Relaxed structures from a DFT study of S substituting for Al at the coincidence interface of RuAl(110) with N-terminated TiN(111)

They can include metastable forms and reference structures, such as a clean host or a free molecule. Learned potentials proposed many of the starting structures, and made any amorphous part.

A periodic cell (Al77N84Ru78STi63), relaxed in r2SCAN with the first 68 atoms held:
303
Lattice="-2.9827 8.4365 0 -17.8964 -4.2182 0 0.0428 -0.6317 20.9972" pbc="T T T"
Ti -6.276 -0.769 17.341
Ti -1.321 0.802 17.264
Ti -15.205 1.019 17.34
Ti -4.257 1.421 17.283
Ti -18.213 1.636 17.342
Ti -11.225 5.445 17.327
Ti -3.301 6.458 17.33
Ti -16.229 -4.036 17.393
Ti -11.24 -2.417 17.398
Ti -17.233 -1.185 17.447
Ti -9.238 -0.168 17.371
Ti -12.188 0.432 17.402
Ti -7.21 2.055 17.411
Ti -16.2 3.789 17.416
Ti -5.223 4.242 17.444
Ti -8.235 4.855 17.353
Ti -6.272 7.06 17.384
Ti -14.247 -1.791 17.511
Ti -10.185 2.658 17.452
Ti -13.209 3.204 17.458
Ti -2.273 3.633 17.485
N -17.883 -4.485 18.329
N -19.894 1.172 18.316
N -3.921 3.05 18.325
N -17.866 3.3 18.32
N -6.909 3.782 18.322
N -18.877 -1.853 18.401
N -2.942 0.342 18.428
N -14.887 2.618 18.404
N -9.933 4.431 18.433
N -4.916 5.973 18.383
N -15.898 -2.361 18.492
N -10.828 -0.698 18.526
N -16.986 0.495 18.493
N -5.899 0.877 18.505
N -8.864 1.602 18.53
N -11.845 2.06 18.506
N -12.892 4.904 18.521
N -12.853 -2.908 18.565
N -7.933 -1.406 18.616
N -13.88 -0.031 18.613
N -7.905 6.545 18.618
Ru -12.301 -0.96 19.931
Ru -15.267 -0.964 19.99
Ru -9.402 -0.799 20.03
Ru -6.415 -0.804 19.986
Al -1.974 1.276 20.005
Ru -18.279 -0.886 20.083
Ru -3.489 -0.833 20.1
Al -13.861 1.266 20.127
Ru -9.4 3.31 20.069
Ru -12.399 3.364 20.076
Al -10.833 5.459 20.068
Al -16.813 -3.007 20.161
Al -10.811 -3.02 20.215
Al -19.839 1.221 20.199
Al -16.813 1.253 20.227
Al -10.934 1.277 20.153
Al -7.927 1.266 20.227
Al -4.974 1.277 20.187
Ru -18.278 3.332 20.22
Ru -3.528 3.348 20.229
Ru -15.349 3.351 20.187
Ru -6.46 3.392 20.171
Al -7.901 5.463 20.235
Al -4.966 5.511 20.235
Ru -3.383 7.598 20.181
Al -13.825 -3.034 20.267
Ru -18.408 -2.341 1.162
Ru -15.408 -2.343 1.217
Ru -12.381 -2.322 1.227
Al -16.87 -0.24 1.244
Al -13.905 -0.245 1.244
Ru -15.362 1.848 1.181
Ru -12.411 1.849 1.158
Ru -9.448 1.849 1.204
Ru -18.369 1.879 1.205
Ru -6.458 1.879 1.214
Ru -3.455 1.91 1.175
Al -13.863 3.986 1.245
Al -10.918 3.981 1.205
Ru -12.384 6.126 1.183
Ru -9.46 6.11 1.153
Ru -6.478 6.108 1.244
Ru -3.476 6.096 1.207
Al -10.933 -0.231 1.256
Al -7.913 -0.225 1.272
Al -4.963 -0.216 1.264
Al -2.024 -0.225 1.253
Al -19.893 3.986 1.3
Al -16.861 3.987 1.317
Al -7.978 3.987 1.274
Al -4.987 4.003 1.346
Al -1.931 4 1.265
Al -16.907 -2.324 3.321
Al -13.891 -2.329 3.338
Al -10.896 -2.332 3.335
Ru -18.373 -0.21 3.348
Ru -15.395 -0.219 3.336
Ru -12.408 -0.219 3.343
Ru -9.433 -0.221 3.344
Ru -6.444 -0.211 3.338
Ru -3.473 -0.203 3.34
Ru -0.492 -0.208 3.341
Al -19.868 1.901 3.338
Al -16.877 1.896 3.324
Al -13.895 1.887 3.32
Al -10.928 1.888 3.325
Al -7.939 1.893 3.331
Al -4.948 1.904 3.332
Al -1.978 1.9 3.313
Ru -12.4 3.995 3.319
Ru -9.447 4.002 3.331
Al -10.914 6.111 3.325
Al -7.963 6.11 3.334
Al -4.958 6.112 3.341
Ru -18.374 4.01 3.367
Ru -15.372 3.999 3.351
Ru -6.464 4.002 3.371
Ru -3.45 4.005 3.364
Ru -18.392 -2.293 5.433
Ru -15.387 -2.31 5.428
Ru -12.389 -2.316 5.446
Ru -9.423 -2.325 5.443
Al -7.938 -0.2 5.425
Al -4.963 -0.193 5.436
Al -1.969 -0.187 5.415
Ru -15.396 1.911 5.442
Ru -12.415 1.908 5.428
Ru -9.412 1.915 5.424
Ru -6.443 6.146 5.446
Al -16.886 -0.194 5.465
Al -13.9 -0.203 5.457
Al -10.907 -0.201 5.457
Ru -18.372 1.921 5.455
Ru -6.446 1.907 5.457
Ru -3.466 1.921 5.454
Al -19.873 4.03 5.455
Al -16.86 4.024 5.475
Al -13.89 4.011 5.471
Al -10.925 4.013 5.462
Al -7.939 4.029 5.455
Al -4.951 4.034 5.462
Al -1.984 4.036 5.479
Ru -9.439 6.137 5.45
Ru -3.46 6.134 5.456
Al -16.904 -2.285 7.468
Al -13.866 -2.291 7.507
Al -10.867 -2.307 7.545
Al -16.903 1.94 7.548
Al -13.935 1.907 7.52
Al -10.872 1.897 7.46
Al -7.904 1.927 7.529
Al -2.012 1.948 7.522
Al -4.959 2.024 7.49
Al -10.922 6.099 7.531
Al -7.955 6.079 7.5
Al -4.938 6.14 7.536
Ru -15.399 -0.185 7.591
Ru -12.389 -0.189 7.58
Ru -9.372 -0.214 7.554
Ru -6.42 -0.225 7.64
Ru -3.485 -0.22 7.585
Ru -0.516 -0.184 7.558
Ru -18.409 -0.141 7.596
Al -19.875 1.954 7.553
Ru -18.363 4.047 7.584
Ru -15.366 4.032 7.631
Ru -12.417 3.991 7.621
Ru -9.406 4.018 7.586
Ru -6.426 4.059 7.608
Ru -3.483 4.075 7.669
S -4.931 0.103 9.241
Al -19.918 4.116 9.537
Ru -15.471 -2.273 9.576
Ru -12.434 -2.323 9.631
Ru -18.415 -2.235 9.584
Al -16.918 -0.163 9.569
Al -13.882 -0.175 9.591
Al -10.863 -0.232 9.55
Al -7.967 -0.201 9.612
Al -1.958 -0.097 9.585
Ru -12.3 1.916 9.566
Ru -9.358 1.875 9.637
Al -10.844 3.999 9.6
Al -7.867 4.017 9.594
Al -1.989 4.045 9.636
Ru -9.357 -2.34 9.727
Ru -15.418 1.948 9.684
Ru -6.386 1.882 9.73
Ru -3.483 1.871 9.689
Al -16.914 4.069 9.659
Al -4.959 4.069 9.725
Ru -18.469 2.028 9.774
Al -13.856 3.994 9.779
Ru -9.401 6.064 9.818
Ru -6.509 6.205 9.786
Ru -3.534 6.268 9.874
N -7.956 -1.334 11.194
N -19.833 1.019 11.187
N -5.017 5.821 11.248
N -2.974 8.074 11.248
N -2.894 0.282 11.268
N -3.975 3.139 11.285
N -17.831 3.348 11.312
N -6.975 3.55 11.268
N -9.947 4.313 11.3
N -7.933 6.422 11.283
N -18.844 -1.669 11.417
N -10.944 -0.78 11.384
N -16.771 0.459 11.356
N -14.867 2.828 11.408
N -12.912 4.862 11.367
N -12.876 -2.985 11.46
N -15.865 -2.334 11.482
N -13.855 -0.19 11.476
N -6.021 0.832 11.486
N -8.943 1.406 11.487
N -11.929 2.138 11.479
Ti -4.604 -0.263 12.323
Ti -13.58 1.563 12.318
Ti -2.622 1.98 12.345
Ti -19.473 2.752 12.29
Ti -14.518 -3.43 12.419
Ti -17.524 -2.827 12.37
Ti -9.58 -1.866 12.424
Ti -10.633 0.953 12.357
Ti -16.508 2.157 12.355
Ti -5.65 2.524 12.383
Ti -8.642 3.131 12.389
Ti -3.649 4.753 12.393
Ti -6.615 5.339 12.425
Ti -4.577 7.583 12.388
Ti -12.545 -1.263 12.46
Ti -15.522 -0.663 12.457
Ti -18.509 -0.055 12.463
Ti -7.626 0.347 12.485
Ti -11.598 3.775 12.503
Ti -14.53 4.39 12.546
Ti -9.571 5.952 12.471
N -1.311 0.814 13.638
N -4.284 1.416 13.635
N -18.192 1.647 13.638
N -3.284 6.432 13.609
N -6.285 7.022 13.617
N -16.22 -4.03 13.679
N -11.227 -2.382 13.75
N -14.209 -1.814 13.749
N -17.198 -1.199 13.698
N -6.267 -0.812 13.679
N -9.268 -0.2 13.732
N -12.228 0.417 13.741
N -15.201 1.035 13.705
N -7.278 2.017 13.71
N -10.246 2.616 13.722
N -13.215 3.218 13.746
N -2.293 3.638 13.651
N -16.204 3.829 13.74
N -5.273 4.215 13.657
N -8.254 4.81 13.669
N -11.237 5.451 13.697
Ti -17.868 -4.556 14.815
Ti -2.986 0.247 14.82
Ti -15.885 -2.314 14.936
Ti -18.879 -1.726 14.873
Ti -7.925 -1.338 14.924
Ti -10.87 -0.731 14.935
Ti -13.875 -0.139 14.939
Ti -16.87 0.484 14.902
Ti -5.949 0.854 14.896
Ti -19.867 1.104 14.861
Ti -8.925 1.488 14.945
Ti -11.907 2.09 14.935
Ti -14.864 2.692 14.933
Ti -3.937 3.099 14.867
Ti -17.855 3.281 14.87
Ti -6.928 3.698 14.889
Ti -9.904 4.318 14.914
Ti -4.978 5.912 14.872
Ti -7.944 6.526 14.882
Ti -12.894 -2.91 14.984
Ti -12.874 4.937 14.955
N -1.645 -0.857 16.042
N -2.631 1.964 16.05
N -14.534 -3.441 16.13
N -17.536 -2.859 16.063
N -4.615 -0.267 16.101
N -18.537 -0.07 16.101
N -7.592 0.364 16.149
N -16.541 2.158 16.108
N -5.604 2.57 16.082
N -19.53 2.785 16.053
N -8.584 3.181 16.12
N -11.562 3.758 16.143
N -3.62 4.768 16.059
N -6.594 5.393 16.082
N -9.567 5.996 16.112
N -9.574 -1.836 16.162
N -12.561 -1.253 16.193
N -15.546 -0.681 16.169
N -10.571 0.972 16.164
N -13.549 1.542 16.15
N -14.531 4.357 16.159

A periodic cell (Al77N84Ru78STi63), relaxed in r2SCAN with the first 68 atoms held:
303
Lattice="-2.9827 8.4365 0 -17.8964 -4.2182 0 0.0428 -0.6317 20.9972" pbc="T T T"
Ti -6.276 -0.769 17.341
Ti -1.321 0.802 17.264
Ti -15.205 1.019 17.34
Ti -4.257 1.421 17.283
Ti -18.213 1.636 17.342
Ti -11.225 5.445 17.327
Ti -3.301 6.458 17.33
Ti -16.229 -4.036 17.393
Ti -11.24 -2.417 17.398
Ti -17.233 -1.185 17.447
Ti -9.238 -0.168 17.371
Ti -12.188 0.432 17.402
Ti -7.21 2.055 17.411
Ti -16.2 3.789 17.416
Ti -5.223 4.242 17.444
Ti -8.235 4.855 17.353
Ti -6.272 7.06 17.384
Ti -14.247 -1.791 17.511
Ti -10.185 2.658 17.452
Ti -13.209 3.204 17.458
Ti -2.273 3.633 17.485
N -17.883 -4.485 18.329
N -19.894 1.172 18.316
N -3.921 3.05 18.325
N -17.866 3.3 18.32
N -6.909 3.782 18.322
N -18.877 -1.853 18.401
N -2.942 0.342 18.428
N -14.887 2.618 18.404
N -9.933 4.431 18.433
N -4.916 5.973 18.383
N -15.898 -2.361 18.492
N -10.828 -0.698 18.526
N -16.986 0.495 18.493
N -5.899 0.877 18.505
N -8.864 1.602 18.53
N -11.845 2.06 18.506
N -12.892 4.904 18.521
N -12.853 -2.908 18.565
N -7.933 -1.406 18.616
N -13.88 -0.031 18.613
N -7.905 6.545 18.618
Ru -12.301 -0.96 19.931
Ru -15.267 -0.964 19.99
Ru -9.402 -0.799 20.03
Ru -6.415 -0.804 19.986
Al -1.974 1.276 20.005
Ru -18.279 -0.886 20.083
Ru -3.489 -0.833 20.1
Al -13.861 1.266 20.127
Ru -9.4 3.31 20.069
Ru -12.399 3.364 20.076
Al -10.833 5.459 20.068
Al -16.813 -3.007 20.161
Al -10.811 -3.02 20.215
Al -19.839 1.221 20.199
Al -16.813 1.253 20.227
Al -10.934 1.277 20.153
Al -7.927 1.266 20.227
Al -4.974 1.277 20.187
Ru -18.278 3.332 20.22
Ru -3.528 3.348 20.229
Ru -15.349 3.351 20.187
Ru -6.46 3.392 20.171
Al -7.901 5.463 20.235
Al -4.966 5.511 20.235
Ru -3.383 7.598 20.181
Al -13.825 -3.034 20.267
Ru -15.41 -2.354 1.216
Ru -18.412 -2.349 1.166
Ru -12.38 -2.328 1.226
Al -13.907 -0.255 1.244
Al -16.87 -0.249 1.242
Ru -15.361 1.839 1.178
Ru -12.411 1.839 1.157
Ru -9.446 1.841 1.209
Ru -18.372 1.87 1.204
Ru -6.46 1.87 1.219
Ru -3.457 1.903 1.18
Al -13.863 3.978 1.246
Al -10.917 3.972 1.206
Ru -12.383 6.118 1.184
Ru -9.46 6.103 1.155
Ru -6.478 6.103 1.25
Ru -3.48 6.088 1.209
Al -10.928 -0.238 1.263
Al -7.913 -0.234 1.276
Al -4.962 -0.222 1.276
Al -2.032 -0.231 1.257
Al -19.903 3.976 1.307
Al -16.857 3.978 1.313
Al -7.975 3.979 1.277
Al -4.997 3.994 1.342
Al -1.933 3.992 1.269
Al -16.918 -2.345 3.321
Al -13.895 -2.35 3.334
Al -10.896 -2.347 3.336
Ru -18.368 -0.221 3.348
Ru -15.399 -0.238 3.337
Ru -12.41 -0.238 3.341
Al -19.876 1.883 3.345
Al -16.879 1.877 3.319
Al -13.896 1.869 3.314
Al -10.931 1.869 3.327
Al -7.933 1.876 3.343
Al -4.947 1.885 3.337
Al -1.986 1.887 3.329
Ru -12.4 3.977 3.318
Ru -9.446 3.981 3.332
Al -10.915 6.091 3.327
Al -7.967 6.097 3.331
Ru -9.423 -0.237 3.358
Ru -6.45 -0.23 3.351
Ru -3.473 -0.219 3.365
Ru -18.37 3.977 3.358
Ru -15.374 3.982 3.35
Ru -6.464 3.985 3.382
Ru -3.47 3.996 3.361
Al -4.955 6.098 3.354
Ru -3.499 8.205 3.35
Ru -15.391 -2.316 5.422
Ru -12.395 -2.343 5.443
Ru -9.422 -2.345 5.444
Ru -15.407 1.885 5.43
Ru -12.424 1.882 5.428
Ru -9.415 1.883 5.425
Al -1.991 3.924 5.396
Al -19.879 4.08 5.368
Ru -9.437 6.095 5.449
Ru -6.449 6.106 5.434
Ru -18.403 -2.33 5.467
Al -16.906 -0.215 5.473
Al -13.905 -0.223 5.458
Al -10.92 -0.228 5.454
Al -7.912 -0.225 5.472
Al -4.974 -0.23 5.469
Al -1.984 -0.227 5.481
Ru -18.441 1.891 5.531
Ru -6.43 1.892 5.472
Ru -3.488 1.889 5.486
Al -16.872 3.996 5.466
Al -13.894 3.986 5.468
Al -10.935 3.982 5.462
Al -7.944 3.994 5.463
Al -4.935 4.009 5.49
Ru -3.417 6.099 5.532
S -19.797 1.913 7.4
Al -16.917 -2.318 7.474
Al -13.892 -2.337 7.486
Al -10.874 -2.339 7.542
Al -16.811 1.911 7.545
Al -13.947 1.871 7.522
Al -10.894 1.87 7.454
Al -7.905 1.883 7.529
Al -2.029 1.897 7.536
Ru -18.414 3.969 7.543
Al -10.917 6.087 7.53
Al -7.97 6.098 7.52
Ru -15.421 -0.227 7.592
Ru -12.407 -0.228 7.585
Ru -9.405 -0.239 7.556
Ru -6.419 -0.236 7.649
Ru -3.501 -0.234 7.604
Ru -18.475 -0.108 7.61
Al -4.959 1.918 7.593
Ru -15.375 4.003 7.629
Ru -12.429 3.963 7.617
Ru -9.42 3.992 7.583
Ru -6.427 4.018 7.596
Al -5.054 6.121 7.558
Ru -3.404 8.065 7.589
Ru -3.396 4.183 7.699
Ru -18.418 -2.303 9.547
Al -16.951 -4.279 9.611
Ru -12.474 -2.388 9.611
Ru -15.465 -2.314 9.564
Al -10.882 -0.292 9.56
Al -16.958 -0.187 9.582
Al -13.895 -0.22 9.585
Al -7.942 -0.236 9.566
Al -2.049 -0.167 9.554
Ru -9.385 1.831 9.63
Ru -12.314 1.873 9.565
Ru -18.671 2.023 9.55
Al -10.871 3.945 9.603
Al -16.97 3.981 9.61
Al -7.912 3.959 9.577
Ru -9.372 -2.38 9.703
Al -5.015 -0.229 9.731
Ru -15.437 1.884 9.715
Ru -6.435 1.922 9.728
Ru -3.45 1.87 9.695
Al -4.912 3.97 9.652
Al -13.871 3.949 9.788
Al -1.998 3.9 9.812
Ru -9.434 6.026 9.813
Ru -6.468 6.038 9.776
Ru -3.59 6.243 9.945
N -7.939 -1.334 11.176
N -19.83 1.02 11.19
N -17.856 3.275 11.246
N -7.928 6.608 11.2
N -2.959 0.307 11.262
N -3.984 3.155 11.286
N -6.985 3.595 11.277
N -9.946 4.328 11.288
N -5.049 5.879 11.286
N -2.985 8.086 11.279
N -18.852 -1.622 11.372
N -10.928 -0.771 11.408
N -16.76 0.464 11.358
N -5.909 0.776 11.358
N -14.859 2.828 11.4
N -12.904 4.862 11.366
N -12.873 -2.979 11.459
N -15.872 -2.333 11.47
N -13.849 -0.185 11.47
N -8.933 1.417 11.473
N -11.926 2.15 11.473
Ti -10.622 0.959 12.348
Ti -13.567 1.563 12.325
Ti -2.632 1.991 12.344
Ti -5.655 2.545 12.344
Ti -19.474 2.744 12.273
Ti -14.528 -3.432 12.39
Ti -17.545 -2.809 12.362
Ti -9.574 -1.857 12.415
Ti -15.52 -0.661 12.45
Ti -7.609 0.348 12.447
Ti -16.503 2.157 12.367
Ti -8.635 3.147 12.385
Ti -3.647 4.758 12.417
Ti -6.608 5.369 12.437
Ti -4.605 7.612 12.382
Ti -12.542 -1.264 12.461
Ti -4.623 -0.242 12.472
Ti -18.5 -0.048 12.494
Ti -11.589 3.782 12.508
Ti -14.523 4.394 12.533
Ti -9.567 5.973 12.458
N -1.318 0.834 13.634
N -18.192 1.654 13.643
N -5.281 4.226 13.643
N -3.292 6.445 13.61
N -6.28 7.035 13.646
N -16.218 -4.028 13.664
N -11.221 -2.383 13.746
N -14.207 -1.819 13.739
N -17.195 -1.195 13.693
N -6.28 -0.796 13.687
N -9.251 -0.192 13.716
N -12.223 0.421 13.737
N -15.199 1.033 13.702
N -4.288 1.442 13.655
N -7.261 2.019 13.681
N -10.24 2.623 13.715
N -13.212 3.223 13.743
N -2.295 3.651 13.652
N -16.206 3.83 13.73
N -8.256 4.831 13.655
N -11.23 5.46 13.693
Ti -17.864 -4.55 14.81
Ti -2.974 0.26 14.843
Ti -15.885 -2.314 14.926
Ti -18.883 -1.714 14.871
Ti -7.906 -1.327 14.909
Ti -10.864 -0.725 14.927
Ti -13.873 -0.141 14.936
Ti -16.862 0.485 14.907
Ti -5.948 0.877 14.887
Ti -19.865 1.109 14.866
Ti -8.916 1.493 14.928
Ti -11.901 2.093 14.937
Ti -14.863 2.696 14.931
Ti -3.943 3.105 14.861
Ti -17.854 3.284 14.861
Ti -6.931 3.705 14.872
Ti -9.899 4.325 14.909
Ti -4.985 5.927 14.87
Ti -7.948 6.528 14.896
Ti -12.892 -2.916 14.975
Ti -12.877 4.939 14.954
N -1.643 -0.853 16.046
N -14.534 -3.439 16.125
N -17.536 -2.855 16.06
N -4.617 -0.259 16.104
N -18.537 -0.064 16.103
N -7.592 0.37 16.145
N -13.547 1.541 16.147
N -2.631 1.975 16.054
N -16.54 2.161 16.107
N -5.607 2.578 16.083
N -19.53 2.792 16.05
N -8.584 3.182 16.116
N -11.559 3.761 16.141
N -3.621 4.777 16.058
N -6.596 5.394 16.082
N -9.569 5.998 16.114
N -9.568 -1.831 16.154
N -12.555 -1.253 16.188
N -15.543 -0.682 16.168
N -10.565 0.974 16.159
N -14.528 4.359 16.158

A periodic cell (Al77N84Ru78STi63), relaxed in r2SCAN with the first 68 atoms held:
303
Lattice="-2.9827 8.4365 0 -17.8964 -4.2182 0 0.0428 -0.6317 20.9972" pbc="T T T"
Ti -6.276 -0.769 17.341
Ti -1.321 0.802 17.264
Ti -15.205 1.019 17.34
Ti -4.257 1.421 17.283
Ti -18.213 1.636 17.342
Ti -11.225 5.445 17.327
Ti -3.301 6.458 17.33
Ti -16.229 -4.036 17.393
Ti -11.24 -2.417 17.398
Ti -17.233 -1.185 17.447
Ti -9.238 -0.168 17.371
Ti -12.188 0.432 17.402
Ti -7.21 2.055 17.411
Ti -16.2 3.789 17.416
Ti -5.223 4.242 17.444
Ti -8.235 4.855 17.353
Ti -6.272 7.06 17.384
Ti -14.247 -1.791 17.511
Ti -10.185 2.658 17.452
Ti -13.209 3.204 17.458
Ti -2.273 3.633 17.485
N -17.883 -4.485 18.329
N -19.894 1.172 18.316
N -3.921 3.05 18.325
N -17.866 3.3 18.32
N -6.909 3.782 18.322
N -18.877 -1.853 18.401
N -2.942 0.342 18.428
N -14.887 2.618 18.404
N -9.933 4.431 18.433
N -4.916 5.973 18.383
N -15.898 -2.361 18.492
N -10.828 -0.698 18.526
N -16.986 0.495 18.493
N -5.899 0.877 18.505
N -8.864 1.602 18.53
N -11.845 2.06 18.506
N -12.892 4.904 18.521
N -12.853 -2.908 18.565
N -7.933 -1.406 18.616
N -13.88 -0.031 18.613
N -7.905 6.545 18.618
Ru -12.301 -0.96 19.931
Ru -15.267 -0.964 19.99
Ru -9.402 -0.799 20.03
Ru -6.415 -0.804 19.986
Al -1.974 1.276 20.005
Ru -18.279 -0.886 20.083
Ru -3.489 -0.833 20.1
Al -13.861 1.266 20.127
Ru -9.4 3.31 20.069
Ru -12.399 3.364 20.076
Al -10.833 5.459 20.068
Al -16.813 -3.007 20.161
Al -10.811 -3.02 20.215
Al -19.839 1.221 20.199
Al -16.813 1.253 20.227
Al -10.934 1.277 20.153
Al -7.927 1.266 20.227
Al -4.974 1.277 20.187
Ru -18.278 3.332 20.22
Ru -3.528 3.348 20.229
Ru -15.349 3.351 20.187
Ru -6.46 3.392 20.171
Al -7.901 5.463 20.235
Al -4.966 5.511 20.235
Ru -3.383 7.598 20.181
Al -13.825 -3.034 20.267
Ru -18.415 -2.36 1.166
Ru -15.418 -2.361 1.216
Ru -12.389 -2.337 1.223
Al -16.881 -0.257 1.244
Al -13.916 -0.261 1.24
Ru -15.371 1.831 1.176
Ru -12.416 1.83 1.152
Ru -9.449 1.83 1.203
Ru -18.377 1.86 1.206
Ru -6.459 1.86 1.216
Ru -3.459 1.89 1.181
Al -13.869 3.97 1.236
Al -10.92 3.964 1.197
Ru -12.386 6.113 1.178
Ru -9.462 6.094 1.151
Ru -6.479 6.091 1.245
Ru -3.482 6.078 1.212
Al -10.935 -0.247 1.258
Al -7.913 -0.242 1.275
Al -4.968 -0.234 1.272
Al -2.03 -0.243 1.259
Al -19.905 3.966 1.306
Al -16.879 3.969 1.305
Al -7.976 3.969 1.27
Al -4.988 3.982 1.346
Al -1.939 3.98 1.267
Al -16.925 -2.363 3.326
Al -13.912 -2.36 3.334
Al -10.911 -2.361 3.319
Ru -15.414 -0.254 3.335
Ru -12.426 -0.25 3.331
Ru -9.432 -0.25 3.349
Al -19.879 1.865 3.34
Al -16.893 1.86 3.326
Al -13.916 1.856 3.304
Al -10.938 1.854 3.32
Al -7.936 1.855 3.335
Al -4.951 1.862 3.341
Al -1.995 1.862 3.33
Ru -15.401 3.966 3.321
Ru -12.41 3.962 3.293
Ru -9.448 3.962 3.315
Al -10.921 6.075 3.318
Al -7.967 6.073 3.324
Al -4.968 6.074 3.346
Ru -18.386 -0.251 3.353
Ru -6.449 -0.251 3.353
Ru -3.48 -0.245 3.357
Ru -18.391 3.973 3.366
Ru -6.465 3.961 3.371
Ru -3.461 3.966 3.373
Ru -3.497 8.191 3.357
Ru -15.413 -2.364 5.429
Ru -12.415 -2.354 5.428
Ru -9.448 -2.373 5.414
Al -10.931 -0.251 5.44
Ru -15.414 1.851 5.443
Ru -12.454 1.865 5.405
Ru -9.415 1.863 5.419
Al -13.95 3.967 5.379
Al -10.934 3.958 5.408
Al -7.947 3.962 5.441
Ru -9.433 6.062 5.436
Ru -6.465 6.075 5.444
Ru -18.414 -2.358 5.451
Al -16.909 -0.254 5.477
Al -13.924 -0.256 5.453
Al -7.929 -0.256 5.461
Al -4.973 -0.255 5.476
Al -2.011 -0.252 5.467
Ru -18.39 1.861 5.459
Ru -6.443 1.853 5.473
Ru -3.486 1.862 5.481
Al -19.893 3.97 5.457
Al -16.874 3.97 5.462
Al -4.96 3.968 5.477
Al -1.991 3.97 5.485
Ru -3.478 6.075 5.458
Al -10.91 1.773 7.374
Al -10.917 6.126 7.439
Al -16.926 -2.36 7.487
Al -13.885 -2.361 7.484
Al -10.912 -2.353 7.52
Al -13.952 1.846 7.544
Al -7.916 1.838 7.527
Al -16.915 1.867 7.547
Ru -12.459 3.949 7.51
Al -7.985 6.055 7.525
Al -4.966 6.064 7.537
Ru -15.414 -0.251 7.603
Ru -9.425 -0.285 7.571
Ru -3.513 -0.293 7.621
Ru -0.527 -0.276 7.572
Ru -18.427 -0.224 7.623
Ru -12.426 -0.243 7.582
Al -19.88 1.868 7.556
Al -4.972 1.856 7.594
Al -2.03 1.853 7.559
Ru -9.484 3.947 7.632
Ru -18.378 3.972 7.572
Ru -15.365 3.965 7.6
Ru -6.464 3.982 7.59
Ru -3.484 3.99 7.646
Ru -6.435 -0.283 7.654
S -11.071 4.007 9.198
Ru -12.234 1.986 9.524
Al -19.911 4.018 9.527
Ru -18.394 -2.379 9.612
Ru -12.471 -2.391 9.608
Ru -15.452 -2.342 9.576
Al -16.935 -0.279 9.574
Al -10.917 -0.287 9.575
Al -7.977 -0.283 9.582
Al -13.874 -0.185 9.609
Al -2.055 -0.223 9.581
Ru -9.396 1.829 9.607
Al -7.872 3.91 9.605
Al -4.917 3.904 9.645
Al -16.937 3.995 9.613
Ru -12.347 5.909 9.626
Al -5.035 -0.304 9.729
Ru -3.454 1.821 9.726
Ru -15.491 1.866 9.714
Ru -6.44 1.856 9.727
Al -1.989 3.924 9.677
Ru -18.475 1.945 9.803
Al -13.972 3.921 9.834
Ru -9.454 5.885 9.831
Ru -6.434 5.987 9.766
Ru -3.549 6.154 9.865
N -7.934 -1.324 11.221
N -0.003 -0.318 11.229
N -1.962 5.238 11.18
N -7.931 6.621 11.158
N -2.943 0.296 11.28
N -16.74 0.494 11.3
N -3.993 3.144 11.294
N -17.836 3.348 11.3
N -6.958 3.599 11.293
N -5.014 5.906 11.273
N -18.847 -1.624 11.39
N -10.914 -0.758 11.418
N -5.909 0.779 11.372
N -14.855 2.833 11.401
N -9.848 4.352 11.444
N -12.913 4.863 11.372
N -12.856 -2.962 11.474
N -15.87 -2.309 11.473
N -13.843 -0.175 11.491
N -8.929 1.454 11.472
N -11.922 2.13 11.492
Ti -13.553 1.57 12.332
Ti -2.627 2 12.336
Ti -19.486 2.782 12.286
Ti -14.521 -3.41 12.393
Ti -17.533 -2.8 12.382
Ti -9.561 -1.856 12.398
Ti -7.614 0.357 12.438
Ti -10.601 0.968 12.359
Ti -16.502 2.177 12.351
Ti -5.646 2.548 12.359
Ti -8.628 3.177 12.418
Ti -3.643 4.775 12.394
Ti -6.587 5.374 12.434
Ti -4.599 7.626 12.399
Ti -12.535 -1.254 12.46
Ti -15.523 -0.647 12.462
Ti -4.617 -0.233 12.466
Ti -18.53 -0.029 12.456
Ti -11.54 3.797 12.465
Ti -9.556 5.992 12.472
Ti -14.516 4.402 12.558
N -1.309 0.847 13.639
N -18.189 1.664 13.629
N -2.291 3.661 13.646
N -5.27 4.233 13.642
N -3.282 6.457 13.606
N -6.27 7.039 13.644
N -16.218 -4.012 13.667
N -14.205 -1.806 13.744
N -17.194 -1.175 13.691
N -6.267 -0.782 13.701
N -9.248 -0.184 13.718
N -12.219 0.427 13.747
N -15.199 1.047 13.703
N -4.277 1.441 13.659
N -7.251 2.023 13.698
N -10.234 2.631 13.723
N -13.202 3.228 13.745
N -16.201 3.836 13.737
N -8.228 4.848 13.682
N -11.227 5.466 13.694
N -11.217 -2.375 13.753
Ti -17.863 -4.544 14.818
Ti -2.962 0.265 14.841
Ti -15.88 -2.307 14.933
Ti -18.872 -1.709 14.867
Ti -7.904 -1.316 14.913
Ti -10.862 -0.723 14.932
Ti -13.87 -0.132 14.943
Ti -16.867 0.495 14.899
Ti -5.941 0.882 14.9
Ti -19.86 1.121 14.859
Ti -8.904 1.497 14.939
Ti -11.901 2.107 14.935
Ti -14.862 2.693 14.936
Ti -3.934 3.113 14.857
Ti -17.854 3.295 14.862
Ti -6.914 3.711 14.887
Ti -9.892 4.333 14.92
Ti -4.972 5.932 14.868
Ti -7.927 6.535 14.9
Ti -12.892 -2.905 14.983
Ti -12.871 4.942 14.954
N -1.638 -0.85 16.048
N -14.534 -3.434 16.128
N -17.534 -2.849 16.061
N -4.61 -0.256 16.107
N -18.536 -0.058 16.099
N -13.544 1.547 16.15
N -2.628 1.98 16.053
N -16.542 2.165 16.107
N -5.598 2.583 16.086
N -19.527 2.794 16.052
N -8.578 3.186 16.121
N -11.555 3.766 16.142
N -3.615 4.779 16.058
N -6.587 5.398 16.085
N -9.563 6.005 16.115
N -9.566 -1.829 16.155
N -12.554 -1.249 16.191
N -15.546 -0.676 16.167
N -7.588 0.373 16.15
N -10.562 0.977 16.16
N -14.527 4.361 16.158
